Relaxed structures from a DFT study of Ti on Si's site at the 90° Shockley partial in Si (Fd-3m)

They can include metastable forms and reference structures, such as a clean host or a free molecule. Learned potentials proposed many of the starting structures, and made any amorphous part.

The defect in the dipole's cell (Si575Ti), relaxed in r2SCAN:
576
Lattice="18.8602 -18.9094 0.0129 21.0645 18.9094 -0.0214 0 0 15.3992" pbc="T T T"
Si 19.639 -16.151 0.032
Si 21.827 -15.351 0.027
Si 15.065 -12.997 0.025
Si 21.734 -12.995 0.017
Si 17.288 -12.205 0.024
Si 23.918 -12.17 0.012
Si 10.55 -9.866 0.024
Si 17.259 -9.838 0.016
Si 23.888 -9.831 0.004
Si 19.485 -9.053 0.011
Si 19.518 -6.691 0.008
Si 28.309 -5.976 -0.002
Si 8.258 -5.885 0.015
Si 15.07 -5.894 0.006
Si 21.746 -5.902 0
Si 34.79 -3.607 0.027
Si 8.184 -3.511 0.005
Si 15.168 -3.528 0.002
Si 21.854 -3.542 -0.002
Si 30.455 -2.861 0.02
Si 3.677 -2.759 0.03
Si 17.443 -2.754 -0.001
Si 17.743 -0.405 0.007
Si 36.64 -0.431 0.029
Si 20.264 2.749 -0.002
Si 33.997 2.711 0.037
Si 7.341 2.79 0.005
Si 13.746 2.895 0.013
Si 29.345 3.423 0.032
Si 22.515 3.541 -0.004
Si 36.217 3.545 0.019
Si 15.955 3.607 0.001
Si 29.366 5.822 0.021
Si 16.015 5.943 0.004
Si 22.62 5.9 -0.002
Si 31.611 6.641 0.015
Si 18.226 6.713 -0.001
Si 24.865 6.674 0.002
Si 24.893 9.042 0.003
Si 18.245 9.06 0.005
Si 13.843 9.831 0.021
Si 20.454 9.85 0
Si 27.129 9.825 0.016
Si 13.814 12.166 0.042
Si 20.418 12.206 0.005
Si 27.102 12.201 0.006
Si 16.002 12.96 0.004
Si 22.628 12.993 0.002
Si 22.533 15.352 0.007
Si 18.094 16.126 0.015
Si 3.349 -0.399 0.095
Si 1.084 0.397 0.051
Si 7.631 0.427 0.079
Si 34.391 0.355 0.06
Si 13.35 0.614 0.26
Ti 31.725 -0.761 0.441
Si 11.137 0.617 1.256
Si 11.719 -3.424 1.808
Si 27.758 -0.453 1.836
Si 23.336 0.385 1.844
Si 10.579 2.868 1.76
Si 18.424 -12.985 1.946
Si 25.027 -12.957 1.923
Si 20.631 -12.197 1.94
Si 13.895 -9.858 1.936
Si 20.597 -9.84 1.933
Si 27.19 -9.812 1.899
Si 16.134 -9.058 1.943
Si 29.41 -9.081 1.916
Si 9.431 -9.042 1.949
Si 22.804 -9.043 1.93
Si 29.404 -6.756 1.916
Si 16.168 -6.682 1.941
Si 22.833 -6.692 1.925
Si 9.434 -6.637 1.935
Si 18.415 -5.904 1.934
Si 25.049 -5.913 1.913
Si 11.686 -5.823 1.873
Si 25.143 -3.56 1.911
Si 18.52 -3.541 1.934
Si 27.36 -2.79 1.933
Si 14.057 -2.7 1.907
Si 20.772 -2.75 1.92
Si 21.059 -0.399 1.901
Si 37.704 0.409 1.941
Si 23.631 2.735 1.905
Si 4.077 2.762 1.942
Si 16.969 2.757 1.93
Si 19.195 3.548 1.925
Si 25.928 3.479 1.897
Si 6.229 3.61 1.909
Si 12.713 3.731 1.918
Si 32.731 5.799 1.938
Si 19.297 5.904 1.924
Si 25.994 5.858 1.912
Si 12.735 6.038 1.925
Si 14.949 6.743 1.929
Si 21.523 6.697 1.922
Si 8.345 6.773 1.859
Si 28.268 9.024 1.938
Si 14.95 9.071 1.938
Si 21.555 9.057 1.926
Si 23.78 9.844 1.926
Si 17.149 9.853 1.928
Si 17.111 12.198 1.932
Si 23.754 12.21 1.93
Si 19.305 12.99 1.932
Si 25.977 13.007 1.931
Si 19.208 15.341 1.939
Si 21.394 16.145 1.931
Si 21.077 18.504 1.94
Si 16.323 -16.139 1.959
Si 18.525 -15.342 1.957
Si 13.902 -12.249 1.951
Si 31.581 -5.928 1.975
Si 31.524 -3.57 2.012
Si 4.831 -3.536 1.958
Si 33.735 -2.813 1.965
Si 7.055 -2.707 1.962
Si 14.531 -0.372 2.006
Si 4.479 0.415 2.014
Si 16.749 0.403 1.954
Si 30.435 2.557 1.972
Si 32.741 3.384 1.955
Si 28.255 6.622 1.956
Si 33.46 -0.469 2.118
Si 6.792 -0.34 2.114
Si 30.059 0.166 2.204
Si 11.233 -0.341 3.464
Si 26.581 0.341 3.707
Si 9.469 3.684 3.695
Si 26.09 -9.069 3.832
Si 26.093 -6.742 3.838
Si 12.791 -6.631 3.828
Si 28.308 -6.038 3.841
Si 21.748 -5.901 3.848
Si 28.334 -3.733 3.842
Si 21.853 -3.546 3.84
Si 24.081 -2.758 3.83
Si 10.657 -2.648 3.756
Si 24.341 -0.408 3.789
Si 20.277 2.749 3.844
Si 27.01 2.673 3.847
Si 13.686 2.783 3.823
Si 22.53 3.538 3.829
Si 22.631 5.902 3.839
Si 9.451 6.009 3.76
Si 18.207 6.692 3.847
Si 24.879 6.678 3.833
Si 11.643 6.777 3.845
Si 18.235 9.043 3.848
Si 11.637 9.098 3.848
Si 24.911 9.055 3.843
Si 19.647 -16.144 3.884
Si 21.833 -15.341 3.879
Si 15.082 -12.987 3.872
Si 21.735 -12.99 3.866
Si 17.302 -12.198 3.871
Si 23.927 -12.193 3.857
Si 10.548 -9.873 3.868
Si 23.891 -9.851 3.851
Si 17.269 -9.837 3.863
Si 19.493 -9.053 3.858
Si 12.776 -9.031 3.852
Si 19.524 -6.694 3.853
Si 15.054 -5.868 3.864
Si 8.321 -5.804 3.869
Si 34.805 -3.602 3.898
Si 15.128 -3.491 3.867
Si 8.308 -3.388 3.86
Si 3.653 -2.765 3.874
Si 17.422 -2.741 3.86
Si 3.331 -0.404 3.882
Si 17.727 -0.392 3.912
Si 36.718 -0.4 3.897
Si 1.097 0.406 3.869
Si 13.431 0.426 3.898
Si 20 0.397 3.856
Si 34.502 0.433 3.947
Si 34.022 2.757 3.875
Si 7.296 2.893 3.86
Si 29.356 3.363 3.924
Si 15.902 3.556 3.85
Si 36.24 3.564 3.862
Si 29.37 5.783 3.893
Si 15.992 5.908 3.851
Si 31.61 6.631 3.862
Si 13.847 9.846 3.856
Si 20.444 9.839 3.851
Si 27.15 9.857 3.853
Si 13.824 12.18 3.871
Si 20.411 12.195 3.855
Si 27.145 12.25 3.851
Si 16.015 12.966 3.866
Si 22.618 12.986 3.853
Si 22.517 15.344 3.855
Si 18.107 16.145 3.867
Si 30.462 -2.854 4.008
Si 7.701 0.603 4.13
Si 29.934 -0.6 4.499
Si 9.906 0.607 5.127
Si 27.721 -0.607 5.498
Si 10.446 2.852 5.627
Si 11.708 -3.433 5.741
Si 27.308 -2.887 5.745
Si 23.321 0.399 5.733
Si 25.888 3.514 5.749
Si 12.659 3.585 5.75
Si 8.357 6.748 5.711
Si 16.318 -16.141 5.818
Si 18.522 -15.346 5.812
Si 18.422 -12.988 5.801
Si 25.023 -12.944 5.796
Si 13.945 -12.199 5.796
Si 20.629 -12.201 5.794
Si 13.916 -9.825 5.777
Si 20.591 -9.846 5.786
Si 27.194 -9.828 5.752
Si 22.799 -9.055 5.776
Si 29.4 -9.063 5.785
Si 9.428 -9.049 5.792
Si 16.152 -9.043 5.786
Si 16.181 -6.676 5.778
Si 22.819 -6.709 5.773
Si 29.398 -6.741 5.788
Si 9.432 -6.647 5.79
Si 31.603 -5.995 5.827
Si 18.426 -5.902 5.777
Si 25.03 -5.939 5.763
Si 11.679 -5.831 5.766
Si 4.815 -3.55 5.79
Si 25.097 -3.603 5.76
Si 18.534 -3.543 5.772
Si 33.708 -2.791 5.809
Si 7.025 -2.708 5.778
Si 14.017 -2.694 5.815
Si 20.784 -2.748 5.766
Si 21.076 -0.4 5.768
Si 33.454 -0.426 5.821
Si 4.312 0.407 5.839
Si 16.592 0.408 5.836
Si 37.783 0.418 5.808
Si 16.957 2.75 5.775
Si 23.61 2.749 5.76
Si 4.078 2.772 5.793
Si 19.191 3.541 5.765
Si 32.864 3.522 5.816
Si 6.236 3.63 5.804
Si 12.703 5.931 5.754
Si 19.296 5.901 5.77
Si 25.978 5.882 5.764
Si 32.787 5.892 5.79
Si 28.237 6.645 5.786
Si 14.913 6.707 5.771
Si 21.524 6.688 5.765
Si 21.554 9.049 5.772
Si 28.261 9.037 5.778
Si 14.93 9.051 5.779
Si 17.141 9.822 5.774
Si 23.78 9.832 5.77
Si 17.118 12.164 5.778
Si 23.748 12.198 5.773
Si 19.306 12.985 5.782
Si 25.969 12.995 5.773
Si 19.215 15.34 5.789
Si 21.405 16.145 5.787
Si 21.156 18.514 5.803
Si 31.579 -3.675 5.876
Si 6.523 -0.374 5.891
Si 14.268 -0.333 5.942
Si 30.647 2.67 5.868
Si 31.252 0.367 6.16
Si 9.811 -0.373 7.313
Si 26.76 0.332 7.495
Si 10.406 -2.681 7.599
Si 24.445 -0.409 7.614
Si 27.024 2.69 7.646
Si 9.464 3.674 7.587
Si 9.442 5.997 7.637
Si 19.648 -16.147 7.74
Si 21.834 -15.345 7.731
Si 15.074 -12.991 7.728
Si 21.741 -12.988 7.719
Si 17.295 -12.198 7.726
Si 23.925 -12.16 7.713
Si 10.548 -9.861 7.722
Si 17.263 -9.833 7.716
Si 23.899 -9.819 7.704
Si 12.784 -9.049 7.703
Si 19.488 -9.049 7.711
Si 26.106 -9.038 7.677
Si 12.813 -6.664 7.678
Si 19.519 -6.689 7.707
Si 26.126 -6.699 7.687
Si 8.257 -5.883 7.713
Si 15.069 -5.893 7.705
Si 21.746 -5.9 7.699
Si 28.339 -5.932 7.707
Si 28.382 -3.587 7.709
Si 34.809 -3.632 7.706
Si 8.183 -3.51 7.704
Si 15.168 -3.527 7.701
Si 21.853 -3.541 7.695
Si 3.678 -2.759 7.734
Si 17.441 -2.753 7.696
Si 24.088 -2.752 7.68
Si 17.744 -0.404 7.702
Si 36.732 -0.409 7.72
Si 19.985 0.4 7.675
Si 34.521 0.374 7.716
Si 20.263 2.75 7.693
Si 34.021 2.712 7.744
Si 7.339 2.789 7.705
Si 13.746 2.895 7.71
Si 29.333 3.432 7.715
Si 22.515 3.541 7.686
Si 15.955 3.607 7.696
Si 36.23 3.555 7.729
Si 29.361 5.829 7.708
Si 16.015 5.944 7.694
Si 22.619 5.9 7.693
Si 31.607 6.648 7.708
Si 11.646 6.738 7.675
Si 18.226 6.713 7.697
Si 24.864 6.673 7.692
Si 24.892 9.041 7.698
Si 11.643 9.06 7.679
Si 18.246 9.06 7.703
Si 13.849 9.823 7.713
Si 20.455 9.847 7.699
Si 27.127 9.826 7.703
Si 13.826 12.154 7.739
Si 20.421 12.203 7.706
Si 27.101 12.202 7.7
Si 16.019 12.942 7.698
Si 22.63 12.992 7.704
Si 22.533 15.35 7.711
Si 18.105 16.135 7.712
Si 30.596 -2.857 7.837
Si 3.363 -0.398 7.813
Si 1.108 0.402 7.786
Si 7.626 0.426 7.78
Si 13.351 0.612 7.958
Si 31.138 -0.614 8.342
Si 11.137 0.615 8.954
Si 33.307 -0.61 9.447
Si 11.72 -3.422 9.507
Si 27.582 -0.427 9.537
Si 23.313 0.391 9.541
Si 10.58 2.866 9.458
Si 18.422 -12.988 9.648
Si 25.024 -12.961 9.623
Si 13.894 -12.253 9.648
Si 20.629 -12.198 9.641
Si 13.891 -9.86 9.636
Si 20.596 -9.842 9.633
Si 27.184 -9.824 9.598
Si 16.131 -9.061 9.642
Si 29.402 -9.103 9.614
Si 9.429 -9.037 9.646
Si 22.804 -9.043 9.63
Si 29.395 -6.784 9.615
Si 16.165 -6.684 9.641
Si 22.83 -6.692 9.623
Si 9.434 -6.634 9.634
Si 18.411 -5.905 9.632
Si 25.045 -5.911 9.611
Si 11.686 -5.821 9.572
Si 25.135 -3.559 9.609
Si 18.515 -3.541 9.631
Si 33.74 -2.9 9.648
Si 27.351 -2.787 9.632
Si 14.058 -2.698 9.606
Si 20.765 -2.75 9.615
Si 21.044 -0.398 9.598
Si 23.618 2.741 9.602
Si 4.078 2.759 9.646
Si 16.97 2.76 9.628
Si 32.725 3.386 9.647
Si 19.197 3.548 9.623
Si 25.91 3.492 9.592
Si 6.228 3.606 9.611
Si 12.714 3.728 9.616
Si 32.718 5.803 9.631
Si 19.298 5.904 9.624
Si 25.986 5.869 9.609
Si 12.736 6.034 9.622
Si 28.243 6.644 9.639
Si 14.953 6.732 9.623
Si 21.524 6.695 9.621
Si 8.342 6.764 9.558
Si 28.263 9.038 9.629
Si 14.956 9.056 9.63
Si 21.555 9.055 9.627
Si 17.152 9.848 9.63
Si 23.781 9.841 9.625
Si 17.114 12.192 9.636
Si 23.754 12.207 9.631
Si 19.306 12.988 9.633
Si 25.978 13.003 9.631
Si 19.204 15.339 9.639
Si 21.391 16.142 9.636
Si 16.323 -16.147 9.667
Si 18.524 -15.345 9.662
Si 31.589 -6.025 9.7
Si 4.832 -3.539 9.66
Si 7.055 -2.708 9.664
Si 14.535 -0.37 9.705
Si 4.484 0.413 9.729
Si 16.754 0.405 9.652
Si 37.691 0.4 9.679
Si 30.372 2.65 9.703
Si 21.07 18.5 9.666
Si 31.57 -3.703 9.766
Si 6.795 -0.342 9.821
Si 29.771 0.345 9.947
Si 11.236 -0.341 11.163
Si 26.501 0.371 11.441
Si 9.47 3.679 11.394
Si 26.085 -9.075 11.53
Si 26.085 -6.748 11.534
Si 12.792 -6.629 11.527
Si 28.3 -6.049 11.533
Si 21.739 -5.906 11.545
Si 28.325 -3.742 11.535
Si 21.838 -3.55 11.536
Si 24.061 -2.758 11.523
Si 10.659 -2.647 11.456
Si 24.286 -0.403 11.502
Si 36.525 -0.422 11.55
Si 34.191 0.33 11.493
Si 20.275 2.75 11.546
Si 13.688 2.784 11.523
Si 22.527 3.538 11.534
Si 22.63 5.902 11.542
Si 9.45 6.002 11.459
Si 18.208 6.692 11.549
Si 24.878 6.68 11.538
Si 11.642 6.766 11.544
Si 11.636 9.083 11.546
Si 24.91 9.056 11.545
Si 19.644 -16.149 11.587
Si 21.831 -15.345 11.58
Si 15.058 -13.014 11.569
Si 21.731 -12.995 11.567
Si 17.283 -12.216 11.569
Si 23.924 -12.198 11.557
Si 10.546 -9.867 11.567
Si 17.258 -9.85 11.562
Si 23.886 -9.855 11.55
Si 19.483 -9.062 11.557
Si 12.775 -9.028 11.552
Si 19.516 -6.701 11.552
Si 15.054 -5.867 11.564
Si 8.321 -5.805 11.57
Si 34.799 -3.611 11.603
Si 15.128 -3.49 11.567
Si 8.31 -3.39 11.561
Si 3.651 -2.769 11.577
Si 17.422 -2.74 11.56
Si 3.323 -0.41 11.594
Si 17.728 -0.39 11.615
Si 1.083 0.4 11.588
Si 13.435 0.426 11.597
Si 20.002 0.397 11.563
Si 26.973 2.702 11.553
Si 33.971 2.704 11.555
Si 7.297 2.889 11.56
Si 29.296 3.462 11.625
Si 36.201 3.527 11.555
Si 15.905 3.556 11.551
Si 29.344 5.847 11.591
Si 15.994 5.908 11.553
Si 31.604 6.639 11.56
Si 18.234 9.043 11.553
Si 13.858 9.796 11.56
Si 20.444 9.838 11.553
Si 27.15 9.857 11.554
Si 13.842 12.112 11.58
Si 20.409 12.194 11.558
Si 27.146 12.249 11.551
Si 16.01 12.955 11.571
Si 22.617 12.983 11.555
Si 22.514 15.34 11.558
Si 18.092 16.144 11.564
Si 30.465 -2.889 11.696
Si 7.708 0.6 11.832
Si 29.869 -0.635 12.112
Si 9.912 0.607 12.829
Si 27.685 -0.628 13.174
Si 10.448 2.852 13.328
Si 27.187 -9.839 13.45
Si 25.064 -3.615 13.45
Si 11.71 -3.433 13.441
Si 27.268 -2.908 13.424
Si 8.354 6.74 13.408
Si 16.291 -16.158 13.507
Si 18.501 -15.361 13.507
Si 18.408 -13.002 13.498
Si 25.02 -12.95 13.495
Si 13.935 -12.205 13.492
Si 20.617 -12.212 13.492
Si 20.582 -9.856 13.485
Si 13.913 -9.829 13.476
Si 22.789 -9.065 13.474
Si 29.393 -9.081 13.479
Si 9.429 -9.049 13.495
Si 16.148 -9.047 13.484
Si 29.383 -6.764 13.479
Si 16.18 -6.679 13.478
Si 22.807 -6.719 13.471
Si 9.433 -6.647 13.491
Si 25.016 -5.951 13.458
Si 31.595 -6.05 13.504
Si 18.424 -5.904 13.477
Si 11.68 -5.831 13.466
Si 4.817 -3.554 13.49
Si 18.532 -3.545 13.473
Si 33.666 -2.814 13.517
Si 7.026 -2.71 13.478
Si 14.018 -2.693 13.516
Si 20.782 -2.75 13.469
Si 33.284 -0.452 13.537
Si 21.074 -0.401 13.482
Si 4.319 0.405 13.536
Si 16.593 0.409 13.539
Si 23.317 0.4 13.463
Si 37.644 0.387 13.474
Si 30.593 2.746 13.516
Si 4.079 2.769 13.491
Si 16.957 2.751 13.478
Si 23.605 2.75 13.47
Si 19.192 3.54 13.469
Si 25.879 3.521 13.471
Si 32.842 3.512 13.498
Si 6.235 3.626 13.503
Si 12.661 3.585 13.451
Si 12.704 5.93 13.457
Si 19.296 5.9 13.472
Si 25.975 5.888 13.473
Si 32.778 5.885 13.486
Si 14.916 6.698 13.479
Si 21.525 6.687 13.469
Si 28.231 6.661 13.506
Si 14.933 9.039 13.494
Si 21.554 9.048 13.474
Si 28.258 9.046 13.487
Si 17.139 9.825 13.48
Si 23.781 9.831 13.473
Si 17.109 12.17 13.487
Si 23.749 12.196 13.475
Si 19.298 12.988 13.482
Si 25.97 12.991 13.476
Si 19.207 15.345 13.485
Si 21.395 16.145 13.485
Si 21.07 18.505 13.487
Si 31.552 -3.743 13.569
Si 6.528 -0.376 13.591
Si 14.269 -0.332 13.644
Si 30.983 0.434 13.81
Si 9.814 -0.374 15.013
Si 26.826 0.309 15.223
Si 10.407 -2.682 15.299
Si 24.485 -0.414 15.325
Si 27.04 2.677 15.349
Si 9.465 3.676 15.287
Si 9.441 5.998 15.337
Si 12.785 -9.051 15.403
Si 26.093 -9.058 15.375
Si 12.814 -6.665 15.378
Si 26.101 -6.725 15.383
Si 28.299 -3.65 15.389
Si 24.09 -2.754 15.384
Si 19.984 0.398 15.385
Si 11.646 6.741 15.377
Si 11.64 9.063 15.381
